Relaxed point defects in Ge3Si13 (P1)

Each is one defect in a periodic cell, named by the atoms that it adds and removes. Nearby atoms may have rearranged, and its site needn't be the most stable one. Unless it was free, the lattice is the bulk crystal's, which may come from another functional.

One Ge vacancy (Ge11Si52, charge +2), loosely relaxed in r2SCAN:
63
Lattice="3.3582 -1.1065 -9.6273 5.595 -10.1924 0.0001 -7.8323 -10.1931 0.0004" pbc="T T T"
Ge -2.204 -15.266 -9.2
Ge 4.467 -15.268 -9.188
Ge -1.124 -13.086 -9.03
Ge 5.599 -13.113 -9.041
Si 1.073 -17.031 -8.526
Si 2.238 -6.89 -8.547
Si 3.335 -4.818 -8.459
Si 2.214 -14.99 -8.429
Si -1.117 -8.733 -7.987
Si 5.593 -8.743 -7.964
Si -1.153 -16.86 -7.758
Si 0.008 -6.671 -7.811
Si -4.494 -10.53 -7.357
Si 2.244 -18.676 -7.252
Si 2.228 -10.55 -7.324
Si 3.376 -8.459 -7.224
Si 5.595 -12.387 -6.755
Si -1.121 -12.382 -6.74
Si -0.011 -10.313 -6.625
Si 6.705 -10.319 -6.611
Ge 2.229 -14.244 -6.162
Ge 3.361 -4.038 -6.151
Si -3.346 -12.118 -6.038
Si 3.371 -12.136 -6.016
Si -0.003 -5.917 -5.579
Si -1.132 -16.08 -5.496
Si -0.04 -13.993 -5.408
Si 1.068 -3.818 -5.437
Si -3.366 -7.758 -5.002
Si 3.337 -7.76 -4.931
Si -2.227 -5.701 -4.846
Si 4.448 -5.674 -4.739
Si -1.133 -19.767 -4.374
Si -0.007 -9.593 -4.378
Si 0.003 -17.706 -4.221
Si 1.101 -7.516 -4.237
Si -3.394 -11.426 -3.792
Si 3.366 -11.43 -3.769
Si -2.235 -9.353 -3.633
Si 4.464 -9.353 -3.625
Si -0.013 -13.264 -3.172
Si 1.15 -3.054 -3.213
Si -5.604 -11.159 -3.041
Si 1.126 -11.163 -3.033
Ge -2.241 -4.888 -2.603
Si -2.21 -12.929 -2.416
Si -1.084 -2.81 -2.414
Si 0.02 -16.921 -2.008
Si 1.166 -6.793 -2.003
Si 2.206 -4.684 -1.871
Si 1.103 -14.851 -1.849
Si -2.278 -8.594 -1.404
Si 4.41 -8.586 -1.408
Ge -2.244 -16.708 -1.193
Ge -1.095 -6.506 -1.202
Si -5.575 -10.388 -0.817
Si 1.137 -10.411 -0.807
Si -4.485 -8.322 -0.617
Si 2.23 -8.339 -0.604
Si -1.091 -2.086 -0.175
Si -2.25 -12.325 -0.149
Ge -2.211 -20.351 -0.005
Ge -1.116 -10.17 -0.032

One Ge vacancy (Ge11Si52, charge -2), loosely relaxed in r2SCAN:
63
Lattice="3.3582 -1.1065 -9.6273 5.595 -10.1924 0.0001 -7.8323 -10.1931 0.0004" pbc="T T T"
Ge -2.172 -15.366 -9.361
Ge 4.448 -15.282 -9.195
Ge -1.099 -13.166 -9.094
Ge 5.608 -13.128 -9.046
Si 1.081 -17.097 -8.516
Si 2.18 -15.023 -8.46
Si 2.242 -6.895 -8.54
Si 3.391 -4.846 -8.503
Si -1.132 -8.748 -7.973
Si 5.59 -8.713 -7.957
Si 0.009 -6.682 -7.808
Si -1.147 -16.822 -7.715
Si -4.477 -10.533 -7.356
Si 2.239 -10.535 -7.328
Si 2.234 -18.653 -7.197
Si 3.381 -8.416 -7.15
Si -1.118 -12.421 -6.783
Si 5.59 -12.381 -6.755
Si -0.01 -10.336 -6.626
Si 6.709 -10.301 -6.608
Ge 2.225 -14.235 -6.193
Ge 3.385 -4.059 -6.184
Si -3.349 -12.114 -6.05
Si 3.369 -12.114 -6.003
Si 0.004 -5.912 -5.574
Si -1.264 -16.024 -5.42
Si -0.034 -13.997 -5.398
Si 1.087 -3.8 -5.444
Si -3.381 -7.748 -4.945
Si 3.391 -7.592 -4.855
Si -2.231 -5.687 -4.849
Si -1.119 -19.754 -4.354
Si -3.479 -15.548 -4.364
Si -0.012 -9.59 -4.379
Si -0.036 -17.649 -4.184
Si 1.11 -7.519 -4.224
Si -3.323 -11.473 -3.776
Si 3.399 -11.381 -3.749
Si -2.252 -9.352 -3.612
Si 4.479 -9.274 -3.59
Si -0.007 -13.222 -3.171
Si 1.199 -3.138 -3.175
Si -5.575 -11.199 -3.056
Si 1.141 -11.161 -3.028
Si -2.287 -13.279 -2.608
Ge -2.251 -4.878 -2.59
Si -1.048 -2.796 -2.432
Si 2.555 -4.861 -2.13
Si 1.15 -6.762 -1.995
Si -0.112 -16.912 -1.932
Si 1.068 -14.868 -1.867
Si -2.287 -8.618 -1.369
Si 4.474 -8.513 -1.352
Ge -2.484 -16.418 -1.303
Ge -1.103 -6.535 -1.199
Si -5.574 -10.417 -0.818
Si 1.135 -10.401 -0.793
Si -4.516 -8.312 -0.631
Si 2.242 -8.329 -0.608
Si -2.242 -12.434 -0.311
Si -1.081 -2.131 -0.171
Ge -2.238 -20.362 -0.022
Ge -1.139 -10.25 -0.023

One Ge vacancy (Ge11Si52, charge -4), loosely relaxed in r2SCAN:
63
Lattice="3.3582 -1.1065 -9.6273 5.595 -10.1924 0.0001 -7.8323 -10.1931 0.0004" pbc="T T T"
Ge -1.364 -12.726 -9.348
Ge 4.494 -15.264 -9.188
Ge -2.165 -15.161 -9.203
Ge 5.698 -13.119 -9.067
Si 1.152 -17.101 -8.546
Si 2.194 -14.98 -8.499
Si 2.274 -6.894 -8.549
Si 3.372 -4.807 -8.499
Si -1.086 -8.762 -8.031
Si 5.645 -8.76 -7.99
Si -1.091 -16.858 -7.838
Si 0.04 -6.706 -7.811
Si -4.421 -10.595 -7.48
Si 2.253 -10.552 -7.368
Si -3.311 -8.511 -7.225
Si 3.411 -8.491 -7.218
Si -1.087 -12.402 -6.869
Si 5.647 -12.379 -6.765
Si 0.005 -10.325 -6.616
Si 6.798 -10.31 -6.619
Ge 2.248 -14.24 -6.203
Ge 3.398 -4.029 -6.217
Si -3.284 -12.093 -6.031
Si 3.406 -12.121 -6.031
Si -1.066 -16.115 -5.578
Si 0.037 -5.914 -5.589
Si -0.033 -13.969 -5.438
Si 1.12 -3.817 -5.42
Si -3.332 -7.764 -4.975
Si 3.414 -7.76 -4.961
Si -3.306 -15.87 -4.856
Si -2.201 -5.689 -4.854
Si 0.003 -9.573 -4.369
Si -1.039 -19.844 -4.34
Si 0.029 -17.718 -4.197
Si 1.159 -7.505 -4.231
Si -3.43 -11.414 -3.769
Si 3.407 -11.402 -3.775
Si -2.249 -9.355 -3.592
Si 4.548 -9.335 -3.596
Si 0 -13.249 -3.179
Si 1.178 -3.013 -3.206
Si 1.15 -11.169 -3.038
Si -5.6 -11.128 -2.769
Ge -3.332 -15.085 -2.583
Ge -2.211 -4.87 -2.59
Si -2.221 -12.947 -2.426
Si -1.042 -2.774 -2.427
Si 1.206 -6.762 -1.989
Si 0.111 -17.021 -1.926
Si 1.1 -14.875 -1.862
Si 2.223 -4.649 -1.851
Si 4.593 -8.747 -1.29
Si -2.352 -8.601 -1.341
Ge -2.18 -16.769 -1.206
Ge -1.079 -6.566 -1.209
Si 1.167 -10.404 -0.795
Si -4.614 -8.597 -0.581
Si 2.33 -8.356 -0.643
Si -2.343 -12.289 -0.153
Si -0.963 -1.999 -0.189
Si -7.361 -10.243 -0.124
Ge -1.119 -10.214 -0.037

One Ge vacancy (Ge11Si52, charge +1, atomic moments summing to 0.4 μB), relaxed in r2SCAN:
63
Lattice="3.3582 -1.1065 -9.6273 5.595 -10.1924 0.0001 -7.8323 -10.1931 0.0004" pbc="T T T"
Ge -2.244 -15.276 -9.212
Ge 4.467 -15.271 -9.187
Ge -1.123 -13.113 -9.043
Ge 5.602 -13.111 -9.039
Si 1.078 -17.045 -8.583
Si 2.234 -6.884 -8.541
Si 2.21 -15.002 -8.435
Si 3.341 -4.811 -8.421
Si -1.118 -8.738 -7.989
Si 5.595 -8.736 -7.967
Si -1.138 -16.853 -7.794
Si 0.008 -6.674 -7.802
Si -4.484 -10.533 -7.359
Si 2.242 -18.666 -7.263
Si 2.234 -10.545 -7.327
Si 3.376 -8.446 -7.21
Si 5.593 -12.385 -6.75
Si -1.124 -12.394 -6.749
Si -0.01 -10.321 -6.623
Si 6.71 -10.315 -6.61
Ge 2.233 -14.243 -6.167
Ge 3.35 -4.047 -6.103
Si -3.349 -12.127 -6.026
Si 3.372 -12.128 -6.008
Si 0.004 -5.911 -5.568
Si -1.13 -16.092 -5.525
Si -0.035 -14.001 -5.413
Si 1.06 -3.8 -5.402
Si -3.351 -7.757 -5.009
Si 3.353 -7.73 -4.915
Si -2.221 -5.691 -4.838
Si -3.337 -15.851 -4.696
Si -1.117 -19.763 -4.368
Si -0.018 -9.585 -4.377
Si 0.024 -17.698 -4.239
Si 1.106 -7.51 -4.221
Si -3.384 -11.463 -3.771
Si 3.351 -11.409 -3.76
Si -2.249 -9.369 -3.629
Si 4.472 -9.34 -3.623
Si -0.002 -13.259 -3.175
Si 1.105 -3.06 -3.168
Si -5.607 -11.179 -3.036
Si 1.112 -11.157 -3.034
Ge -2.235 -4.888 -2.586
Si -2.203 -13.025 -2.429
Si 4.484 -12.977 -2.418
Si 0.031 -16.931 -2.016
Si 1.142 -6.761 -1.99
Si 1.104 -14.855 -1.854
Si 2.226 -4.683 -1.894
Si -2.288 -8.609 -1.393
Si 4.426 -8.546 -1.415
Ge -2.244 -16.625 -1.299
Ge -1.106 -6.533 -1.194
Si -5.585 -10.401 -0.812
Si 1.142 -10.403 -0.803
Si -4.497 -8.331 -0.623
Si 2.232 -8.318 -0.615
Si -2.244 -12.349 -0.172
Si -1.096 -2.097 -0.162
Ge -2.231 -20.348 -0.016
Ge -1.118 -10.19 -0.03

One Ge vacancy (Ge11Si52, charge -1, atomic moments summing to 1.3 μB), loosely relaxed in r2SCAN:
63
Lattice="3.3582 -1.1065 -9.6273 5.595 -10.1924 0.0001 -7.8323 -10.1931 0.0004" pbc="T T T"
Ge -2.234 -15.294 -9.239
Ge 4.449 -15.275 -9.189
Ge -1.118 -13.121 -9.03
Ge 5.606 -13.117 -9.042
Si 1.089 -17.084 -8.591
Si 2.244 -6.891 -8.549
Si 2.181 -15.011 -8.447
Si 3.342 -4.814 -8.443
Si -1.124 -8.739 -7.982
Si 5.602 -8.73 -7.979
Si -1.116 -16.848 -7.784
Si 0.012 -6.673 -7.804
Si -4.476 -10.542 -7.352
Si 2.233 -10.543 -7.337
Si 2.233 -18.658 -7.239
Si 3.374 -8.468 -7.212
Si -1.133 -12.393 -6.737
Si 5.596 -12.39 -6.745
Si -0.011 -10.32 -6.612
Si 6.711 -10.312 -6.61
Ge 2.213 -14.239 -6.179
Ge 3.371 -4.073 -6.139
Si -3.36 -12.13 -6.007
Si 3.366 -12.129 -6.012
Si 0.01 -5.909 -5.565
Si -1.17 -16.099 -5.53
Si -0.058 -14.01 -5.395
Si 1.088 -3.801 -5.405
Si -3.36 -7.743 -4.984
Si 3.368 -7.725 -4.958
Si -2.227 -5.679 -4.845
Si -3.369 -15.843 -4.651
Si -1.125 -19.756 -4.362
Si -0.009 -9.575 -4.366
Si 0.002 -17.677 -4.22
Si 1.128 -7.509 -4.22
Si -3.36 -11.425 -3.758
Si 3.368 -11.401 -3.767
Si -2.249 -9.339 -3.625
Si 4.464 -9.322 -3.616
Si -0.053 -13.246 -3.16
Si 1.163 -3.093 -3.152
Si -5.598 -11.174 -3.043
Si 1.117 -11.174 -3.033
Ge -2.249 -4.885 -2.586
Si -2.291 -13.055 -2.424
Si 4.511 -12.987 -2.435
Si -0.039 -16.93 -1.983
Si 1.19 -6.732 -1.994
Si 1.07 -14.86 -1.862
Si 2.431 -4.705 -1.928
Si -2.276 -8.606 -1.383
Si 4.452 -8.551 -1.39
Ge -2.371 -16.545 -1.342
Ge -1.084 -6.53 -1.206
Si -5.578 -10.406 -0.806
Si 1.132 -10.403 -0.803
Si -4.498 -8.321 -0.629
Si 2.241 -8.334 -0.625
Si -2.239 -12.329 -0.188
Si -1.091 -2.118 -0.179
Ge -2.237 -20.365 -0.017
Ge -1.125 -10.201 -0.008

One Ge vacancy (Ge11Si52, charge -3, atomic moments summing to 0.4 μB), loosely relaxed in r2SCAN:
63
Lattice="3.3582 -1.1065 -9.6273 5.595 -10.1924 0.0001 -7.8323 -10.1931 0.0004" pbc="T T T"
Ge -1.339 -12.736 -9.274
Ge 4.482 -15.281 -9.178
Ge -2.176 -15.156 -9.186
Ge 5.667 -13.132 -9.057
Si 1.145 -17.108 -8.553
Si 2.19 -14.994 -8.488
Si 2.272 -6.898 -8.545
Si 3.361 -4.806 -8.481
Si -1.101 -8.817 -8.052
Si 5.635 -8.755 -7.993
Si -1.092 -16.853 -7.837
Si 0.033 -6.728 -7.825
Si -4.442 -10.603 -7.461
Si 2.261 -10.559 -7.371
Si -3.319 -8.524 -7.243
Si 3.406 -8.494 -7.22
Si -1.082 -12.414 -6.824
Si 5.635 -12.383 -6.761
Si 0.017 -10.34 -6.623
Si 6.777 -10.316 -6.634
Ge 2.248 -14.244 -6.199
Ge 3.393 -4.032 -6.198
Si -3.292 -12.101 -6.03
Si 3.402 -12.128 -6.024
Si -1.071 -16.103 -5.586
Si 0.041 -5.917 -5.582
Si -0.024 -13.979 -5.415
Si 1.124 -3.791 -5.399
Si -3.321 -7.767 -4.993
Si 3.415 -7.757 -4.967
Si -2.196 -5.69 -4.859
Si -3.305 -15.871 -4.849
Si -1.062 -19.797 -4.371
Si 0.031 -9.573 -4.383
Si 0.034 -17.7 -4.231
Si 1.17 -7.5 -4.23
Si -3.382 -11.401 -3.77
Si 3.407 -11.4 -3.773
Si -2.21 -9.346 -3.622
Si 4.535 -9.328 -3.593
Si 0.009 -13.252 -3.163
Si 1.18 -2.979 -3.151
Si 1.157 -11.17 -3.034
Si -5.556 -11.053 -2.861
Ge -3.326 -15.083 -2.58
Ge -2.211 -4.875 -2.595
Si -2.213 -12.951 -2.414
Si -1.056 -2.769 -2.414
Si 0.102 -17.022 -1.962
Si 1.202 -6.747 -1.989
Si 1.109 -14.877 -1.85
Si 2.234 -4.634 -1.835
Si -2.282 -8.611 -1.375
Si 4.559 -8.733 -1.292
Ge -2.181 -16.776 -1.209
Ge -1.072 -6.547 -1.207
Si 1.169 -10.404 -0.794
Si -4.535 -8.588 -0.675
Si 2.308 -8.344 -0.642
Si -1.013 -2.029 -0.169
Si -2.332 -12.3 -0.142
Si -7.483 -10.27 -0.093
Ge -1.106 -10.229 -0.035

One Si vacancy (Ge12Si51, charge +2), loosely relaxed in r2SCAN:
63
Lattice="3.3582 -1.1065 -9.6273 5.595 -10.1924 0.0001 -7.8323 -10.1931 0.0004" pbc="T T T"
Ge 2.268 -11.298 -9.623
Ge 3.346 -1.133 -9.617
Ge 4.437 -15.259 -9.204
Ge -2.282 -15.243 -9.205
Ge -1.16 -13.063 -9.036
Ge 5.616 -13.1 -9.036
Si 1.116 -17.07 -8.556
Si 2.232 -6.908 -8.542
Si 2.172 -14.984 -8.447
Si 3.311 -4.829 -8.435
Si 5.605 -8.707 -7.982
Si -1.133 -8.744 -7.943
Si -1.09 -16.838 -7.803
Si 0.006 -6.649 -7.829
Si -4.433 -10.531 -7.334
Si 2.246 -10.541 -7.346
Si 2.243 -18.639 -7.211
Si 3.366 -8.48 -7.217
Si 5.596 -12.381 -6.746
Si -1.149 -12.33 -6.72
Si 0.017 -10.296 -6.588
Si 6.722 -10.321 -6.634
Ge 2.229 -14.224 -6.187
Ge 3.347 -4.045 -6.17
Si -3.377 -12.121 -5.981
Si 3.367 -12.12 -6.021
Si -1.126 -16.085 -5.577
Si -0.006 -5.914 -5.551
Si -0.039 -14.001 -5.436
Si 1.091 -3.796 -5.425
Si -3.354 -7.739 -4.968
Si 3.362 -7.744 -4.981
Si -2.239 -5.679 -4.861
Si 4.482 -5.687 -4.849
Si -1.115 -19.751 -4.361
Si 0.006 -9.576 -4.345
Si 0.01 -17.684 -4.241
Si 1.133 -7.505 -4.223
Si 3.352 -11.404 -3.781
Si -3.353 -11.381 -3.717
Si 4.467 -9.335 -3.65
Si -2.234 -9.315 -3.625
Si -0.019 -13.257 -3.191
Si -5.618 -11.194 -3.052
Si 1.085 -3.076 -3.144
Si 1.125 -11.184 -3.026
Ge -3.375 -15.078 -2.603
Ge -2.254 -4.907 -2.602
Si -2.235 -12.986 -2.426
Si 4.458 -12.99 -2.446
Si -0.006 -16.992 -1.993
Si 1.159 -6.79 -1.977
Si 1.086 -14.891 -1.856
Si 2.196 -4.689 -1.85
Si -2.269 -8.637 -1.374
Si 4.497 -8.607 -1.419
Ge -2.234 -16.709 -1.202
Ge -1.102 -6.524 -1.192
Si 1.147 -10.411 -0.803
Si 2.278 -8.367 -0.601
Si -4.443 -8.306 -0.588
Si -2.249 -12.27 -0.196
Si -1.087 -2.169 -0.19

One Si vacancy (Ge12Si51, charge -2, atomic moments summing to 0.9 μB), relaxed in r2SCAN:
63
Lattice="3.3582 -1.1065 -9.6273 5.595 -10.1924 0.0001 -7.8323 -10.1931 0.0004" pbc="T T T"
Ge -1.219 -12.818 -9.271
Ge 4.462 -15.269 -9.174
Ge -2.219 -15.151 -9.192
Ge 5.639 -13.118 -9.044
Si 1.112 -17.1 -8.538
Si 2.181 -15.006 -8.465
Si 2.246 -6.886 -8.538
Si 3.325 -4.787 -8.477
Si -1.132 -8.768 -7.975
Si 5.6 -8.733 -7.969
Si -1.121 -16.835 -7.822
Si 0.014 -6.695 -7.811
Si -4.483 -10.576 -7.429
Si 2.23 -10.55 -7.35
Si -3.367 -8.507 -7.208
Si 3.367 -8.483 -7.211
Si -1.126 -12.389 -6.831
Si 5.599 -12.375 -6.749
Si -0.011 -10.326 -6.595
Si 6.741 -10.308 -6.6
Ge 2.218 -14.237 -6.192
Ge 3.354 -4.027 -6.193
Si -3.339 -12.096 -6.038
Si 3.368 -12.122 -6.013
Si -1.111 -16.1 -5.571
Si -0.003 -5.914 -5.568
Si -0.058 -13.979 -5.433
Si 1.082 -3.799 -5.409
Si -3.365 -7.752 -4.969
Si 3.366 -7.748 -4.966
Si -2.238 -5.683 -4.844
Si 4.484 -5.673 -4.845
Si -0.013 -9.576 -4.352
Si -1.126 -19.781 -4.331
Si -0.006 -17.7 -4.203
Si 1.125 -7.501 -4.215
Si -3.385 -11.407 -3.767
Si 3.362 -11.397 -3.763
Si -2.258 -9.334 -3.605
Si 4.465 -9.313 -3.582
Si -0.023 -13.26 -3.178
Si 1.101 -3.046 -3.159
Si -5.604 -11.166 -2.958
Si 1.119 -11.176 -3.018
Ge -3.369 -15.074 -2.58
Ge -2.27 -4.879 -2.586
Si -2.233 -12.962 -2.42
Si 4.474 -12.969 -2.402
Si 1.139 -6.756 -1.972
Si 0.029 -17.031 -1.936
Si 1.059 -14.895 -1.836
Si 2.19 -4.656 -1.829
Si -2.318 -8.619 -1.352
Si 4.457 -8.67 -1.309
Ge -2.244 -16.753 -1.194
Ge -1.131 -6.537 -1.192
Si 1.14 -10.402 -0.782
Si -4.541 -8.511 -0.572
Si 2.241 -8.329 -0.616
Si -2.276 -12.316 -0.154
Si -1.049 -2.027 -0.169
Ge -7.48 -10.2 -0.141
Ge -1.122 -10.217 -0.013

One Si vacancy (Ge12Si51, charge -4), loosely relaxed in r2SCAN:
63
Lattice="3.3582 -1.1065 -9.6273 5.595 -10.1924 0.0001 -7.8323 -10.1931 0.0004" pbc="T T T"
Ge -1.356 -12.764 -9.3
Ge 4.46 -15.259 -9.183
Ge -2.207 -15.17 -9.192
Ge 5.662 -13.111 -9.058
Si 1.122 -17.098 -8.538
Si 2.165 -14.98 -8.478
Si 2.233 -6.895 -8.539
Si 3.329 -4.81 -8.488
Si -1.124 -8.756 -8.017
Si 5.613 -8.753 -7.974
Si -1.119 -16.852 -7.824
Si 0.001 -6.7 -7.8
Si -4.449 -10.576 -7.445
Si 2.217 -10.544 -7.345
Si -3.346 -8.499 -7.204
Si 3.374 -8.487 -7.217
Si -1.129 -12.401 -6.832
Si 5.615 -12.377 -6.753
Si -0.034 -10.322 -6.604
Si 6.766 -10.307 -6.602
Ge 2.216 -14.238 -6.186
Ge 3.356 -4.03 -6.208
Si -3.334 -12.091 -6.008
Si 3.373 -12.12 -6.023
Si -1.11 -16.112 -5.562
Si 0.001 -5.908 -5.58
Si -0.066 -13.972 -5.418
Si 1.083 -3.812 -5.404
Si -3.37 -7.756 -4.961
Si 3.364 -7.758 -4.965
Si -2.237 -5.689 -4.844
Si 4.479 -5.678 -4.849
Si -0.032 -9.568 -4.357
Si -1.08 -19.832 -4.326
Si -0.009 -17.708 -4.181
Si 1.118 -7.496 -4.217
Si 3.368 -11.396 -3.77
Si -3.467 -11.401 -3.749
Si -2.284 -9.343 -3.583
Si 4.5 -9.323 -3.602
Si -0.041 -13.24 -3.165
Si 1.133 -3.009 -3.19
Si 1.114 -11.165 -3.03
Si -5.641 -11.124 -2.764
Ge -3.375 -15.069 -2.581
Ge -2.255 -4.868 -2.588
Si 4.503 -12.969 -2.422
Si -2.262 -12.937 -2.417
Si 1.158 -6.76 -1.971
Si 0.067 -17.011 -1.911
Si 1.06 -14.87 -1.857
Si 2.181 -4.648 -1.844
Si 4.533 -8.709 -1.313
Si -2.389 -8.603 -1.329
Ge -2.227 -16.747 -1.204
Ge -1.127 -6.561 -1.199
Si 1.127 -10.398 -0.789
Si -4.645 -8.58 -0.572
Si 2.287 -8.348 -0.628
Ge -7.296 -10.241 -0.173
Si -1.007 -2.024 -0.189
Si -2.356 -12.289 -0.142
Ge -1.151 -10.205 -0.014

One Si vacancy (Ge12Si51, charge +1, atomic moments summing to 0.5 μB), relaxed in r2SCAN:
63
Lattice="3.3582 -1.1065 -9.6273 5.595 -10.1924 0.0001 -7.8323 -10.1931 0.0004" pbc="T T T"
Ge 4.432 -15.263 -9.193
Ge -2.278 -15.201 -9.207
Ge -1.163 -12.987 -9.116
Ge 5.615 -13.116 -9.037
Si 1.106 -17.084 -8.551
Si 2.16 -14.994 -8.452
Si 2.233 -6.903 -8.536
Si 3.302 -4.811 -8.449
Si -1.138 -8.766 -7.959
Si 5.601 -8.716 -7.972
Si -1.107 -16.831 -7.813
Si -0.001 -6.669 -7.829
Si -4.471 -10.545 -7.361
Si 2.242 -10.546 -7.345
Si 2.232 -18.666 -7.214
Si 3.366 -8.48 -7.213
Si -1.149 -12.338 -6.768
Si 5.59 -12.373 -6.747
Si 0.01 -10.303 -6.59
Si 6.728 -10.313 -6.606
Ge 2.225 -14.226 -6.188
Ge 3.348 -4.038 -6.176
Si -3.368 -12.11 -6.015
Si 3.366 -12.119 -6.01
Si -1.119 -16.083 -5.58
Si -0.001 -5.911 -5.558
Si -0.045 -13.988 -5.443
Si 1.086 -3.785 -5.419
Si -3.356 -7.741 -4.973
Si 3.365 -7.743 -4.973
Si -2.234 -5.679 -4.856
Si 4.485 -5.68 -4.848
Si -1.132 -19.75 -4.332
Si 0 -9.574 -4.347
Si 0.006 -17.689 -4.231
Si 1.133 -7.502 -4.221
Si 3.354 -11.397 -3.767
Si -3.35 -11.395 -3.746
Si -2.24 -9.32 -3.625
Si 4.46 -9.322 -3.609
Si -0.013 -13.259 -3.192
Si -5.588 -11.194 -3.068
Si 1.092 -3.061 -3.135
Si 1.122 -11.177 -3.02
Ge -3.364 -15.079 -2.594
Ge -2.26 -4.897 -2.595
Si -2.224 -12.98 -2.432
Si 4.461 -12.978 -2.427
Si 0.004 -17.025 -1.972
Si 1.155 -6.776 -1.974
Si 1.073 -14.905 -1.847
Si 2.203 -4.677 -1.843
Si -2.267 -8.626 -1.374
Si 4.479 -8.638 -1.359
Ge -2.237 -16.736 -1.196
Ge -1.109 -6.522 -1.192
Si 1.151 -10.408 -0.789
Si -4.45 -8.4 -0.59
Si 2.262 -8.349 -0.604
Si -2.245 -12.274 -0.197
Si -1.094 -2.119 -0.175
Ge -7.705 -10.235 -0.026
Ge -1.093 -10.19 -0.003

One Si vacancy (Ge12Si51, charge -1, atomic moments summing to 0.5 μB), loosely relaxed in r2SCAN:
63
Lattice="3.3582 -1.1065 -9.6273 5.595 -10.1924 0.0001 -7.8323 -10.1931 0.0004" pbc="T T T"
Ge 4.42 -15.27 -9.187
Ge -2.252 -15.174 -9.184
Ge -1.284 -12.881 -9.139
Ge 5.616 -13.132 -9.035
Si 1.104 -17.085 -8.545
Si 2.143 -14.979 -8.464
Si 2.229 -6.903 -8.536
Si 3.302 -4.813 -8.452
Si -1.135 -8.774 -7.987
Si 5.597 -8.728 -7.987
Si -1.123 -16.834 -7.816
Si -0.013 -6.686 -7.819
Si -4.478 -10.581 -7.407
Si 2.227 -10.543 -7.347
Si -3.369 -8.501 -7.231
Si 3.366 -8.483 -7.21
Si -1.139 -12.375 -6.774
Si 5.592 -12.377 -6.747
Si -0.011 -10.316 -6.592
Si 6.73 -10.308 -6.632
Ge 2.211 -14.236 -6.183
Ge 3.345 -4.031 -6.178
Si -3.354 -12.1 -6.007
Si 3.36 -12.123 -6.02
Si -1.116 -16.093 -5.572
Si -0.003 -5.911 -5.57
Si -0.061 -13.983 -5.415
Si 1.076 -3.791 -5.401
Si -3.356 -7.761 -4.986
Si 3.367 -7.751 -4.959
Si -2.24 -5.69 -4.852
Si 4.482 -5.678 -4.847
Si -1.124 -19.763 -4.382
Si 0.005 -9.564 -4.354
Si 0.004 -17.694 -4.228
Si 1.131 -7.486 -4.215
Si -3.376 -11.393 -3.756
Si 3.358 -11.4 -3.773
Si -2.237 -9.327 -3.616
Si 4.481 -9.329 -3.599
Si -0.029 -13.247 -3.167
Si 1.108 -3.026 -3.15
Si 1.121 -11.17 -3.019
Si -5.604 -11.139 -3.04
Ge -3.361 -15.087 -2.583
Ge -2.255 -4.884 -2.593
Si -2.25 -12.964 -2.413
Si 4.474 -12.967 -2.411
Si 0.028 -17.009 -1.97
Si 1.185 -6.758 -1.969
Si 1.065 -14.887 -1.849
Si 2.206 -4.644 -1.833
Si -2.259 -8.609 -1.371
Si 4.531 -8.708 -1.321
Ge -2.23 -16.763 -1.189
Ge -1.09 -6.527 -1.199
Si 1.147 -10.407 -0.784
Si -4.453 -8.407 -0.615
Si 2.293 -8.352 -0.618
Si -2.331 -12.27 -0.168
Si -1.087 -2.085 -0.16
Ge -7.521 -10.306 -0.051
Ge -1.112 -10.208 -0.006

One Si vacancy (Ge12Si51, charge -3, atomic moments summing to 0.4 μB), relaxed in r2SCAN:
63
Lattice="3.3582 -1.1065 -9.6273 5.595 -10.1924 0.0001 -7.8323 -10.1931 0.0004" pbc="T T T"
Ge 4.452 -15.28 -9.166
Ge -2.212 -15.17 -9.166
Ge -1.318 -12.801 -9.223
Ge 5.633 -13.127 -9.043
Si 1.109 -17.105 -8.542
Si 2.165 -14.999 -8.471
Si 2.236 -6.901 -8.533
Si 3.321 -4.808 -8.472
Si -1.141 -8.805 -8.031
Si 5.6 -8.76 -7.982
Si -1.128 -16.861 -7.822
Si 0 -6.722 -7.809
Si -4.472 -10.59 -7.426
Si 2.223 -10.557 -7.355
Si -3.359 -8.516 -7.223
Si 3.369 -8.495 -7.213
Si -1.115 -12.417 -6.801
Si 5.601 -12.381 -6.746
Si -0.022 -10.339 -6.61
Si 6.742 -10.314 -6.621
Ge 2.208 -14.239 -6.188
Ge 3.355 -4.027 -6.191
Si -3.327 -12.099 -6.014
Si 3.366 -12.126 -6.013
Si -1.112 -16.1 -5.575
Si 0.002 -5.91 -5.57
Si -0.061 -13.978 -5.396
Si 1.087 -3.789 -5.386
Si -3.36 -7.755 -4.98
Si 3.371 -7.75 -4.966
Si -2.236 -5.684 -4.85
Si 4.485 -5.672 -4.841
Si -1.11 -19.788 -4.366
Si -0.012 -9.567 -4.371
Si -0.006 -17.696 -4.221
Si 1.13 -7.494 -4.22
Si -3.421 -11.396 -3.759
Si 3.367 -11.392 -3.763
Si -2.254 -9.34 -3.612
Si 4.486 -9.314 -3.592
Si -0.031 -13.242 -3.149
Si 1.134 -2.978 -3.141
Si 1.117 -11.161 -3.023
Si -5.604 -11.055 -2.876
Ge -3.369 -15.068 -2.574
Ge -2.255 -4.872 -2.59
Si 4.492 -12.962 -2.406
Si -2.254 -12.941 -2.403
Si 0.054 -17.001 -1.958
Si 1.157 -6.738 -1.981
Si 1.069 -14.865 -1.839
Si 2.194 -4.628 -1.822
Si -2.326 -8.604 -1.365
Si 4.501 -8.698 -1.306
Ge -2.227 -16.757 -1.204
Ge -1.115 -6.539 -1.196
Si 1.131 -10.398 -0.782
Si -4.572 -8.539 -0.658
Si 2.263 -8.332 -0.636
Si -1.053 -2.045 -0.165
Si -2.343 -12.305 -0.128
Ge -7.412 -10.262 -0.13
Ge -1.144 -10.218 -0.021
